Relaxed crystal structures

CdBeSe2 (Pna21), relaxed in r2SCANh:
{"group": "Pna2_1", "cell": {"a": 6.778, "b": 8.02, "c": 6.512}, "sites": [["Cd", "4a", 0.0887, 0.1224, 0], ["Be", "4a", 0.0718, 0.6257, 0.0012], ["Se", "4a", 0.0536, 0.5985, 0.6569], ["Se", "4a", 0.1092, 0.1519, 0.596]]}
